Relaxed crystal structures

Cu2C3S3 (P-1), relaxed in r2SCAN:
{"group": "P-1", "cell": {"a": 3.878, "b": 8.24, "c": 8.318, "alpha": 63.42, "beta": 83.74, "gamma": 83.48}, "sites": [["Cu", "1a", 0, 0, 0], ["Cu", "1f", 0.5, 0, 0.5], ["Cu", "2i", 0.2037, 0.6289, 0.4761], ["C", "2i", 0.306, 0.5927, 0.09], ["C", "2i", 0.3808, 0.6832, 0.9039], ["C", "2i", 0.4288, 0.4109, 0.1848], ["S", "2i", 0.0436, 0.7063, 0.1981], ["S", "2i", 0.2358, 0.9118, 0.7845], ["S", "2i", 0.3563, 0.2994, 0.4208]]}

Ag2C3Se3 (P-1), relaxed in r2SCAN:
{"group": "P-1", "cell": {"a": 4.424, "b": 9.577, "c": 8.696, "alpha": 61.78, "beta": 86.08, "gamma": 72.75}, "sites": [["Ag", "1a", 0, 0, 0], ["Ag", "1f", 0.5, 0, 0.5], ["Ag", "2i", 0.2987, 0.6687, 0.4147], ["C", "2i", 0.2785, 0.588, 0.0693], ["C", "2i", 0.3584, 0.6727, 0.8979], ["C", "2i", 0.4211, 0.417, 0.1708], ["Se", "2i", -0.0387, 0.7029, 0.1667], ["Se", "2i", 0.1597, 0.9067, 0.7616], ["Se", "2i", 0.3039, 0.311, 0.407]]}

Ag2C3S3 (P-1), relaxed in r2SCAN:
{"group": "P-1", "cell": {"a": 4.296, "b": 8.477, "c": 8.65, "alpha": 63.85, "beta": 82.68, "gamma": 83.39}, "sites": [["Ag", "1a", 0, 0, 0], ["Ag", "1f", 0.5, 0, 0.5], ["Ag", "2i", 0.2763, 0.6512, 0.4509], ["C", "2i", 0.2982, 0.586, 0.0844], ["C", "2i", 0.3821, 0.6754, 0.9063], ["C", "2i", 0.4175, 0.4117, 0.1769], ["S", "2i", 0.0327, 0.6871, 0.1923], ["S", "2i", 0.2305, 0.893, 0.7899], ["S", "2i", 0.3121, 0.3063, 0.4016]]}

Au2C3S3 (C2/m), relaxed in r2SCAN:
{"group": "C2/m", "cell": {"a": 9.374, "b": 15.336, "c": 4.442, "beta": 116.98}, "sites": [["Au", "4e", 0.25, 0.25, 0], ["Au", "4g", 0, 0.0941, 0], ["C", "4h", 0, 0.4069, 0.5], ["C", "8j", 0.1229, 0.4542, 0.7592], ["S", "4h", 0, 0.2923, 0.5], ["S", "8j", 0.2201, 0.0987, 0.8909]]}

Cu2C3Se3 (P-1), relaxed in r2SCAN:
{"group": "P-1", "cell": {"a": 4.067, "b": 8.779, "c": 8.515, "alpha": 63.36, "beta": 85.68, "gamma": 79.42}, "sites": [["Cu", "1a", 0, 0, 0], ["Cu", "1f", 0.5, 0, 0.5], ["Cu", "2i", 0.2028, 0.608, 0.4751], ["C", "2i", 0.2908, 0.589, 0.0801], ["C", "2i", 0.3599, 0.6744, 0.9013], ["C", "2i", 0.4333, 0.4165, 0.1775], ["Se", "2i", -0.0106, 0.7083, 0.1863], ["Se", "2i", 0.1727, 0.9124, 0.7692], ["Se", "2i", 0.3675, 0.3041, 0.4269]]}
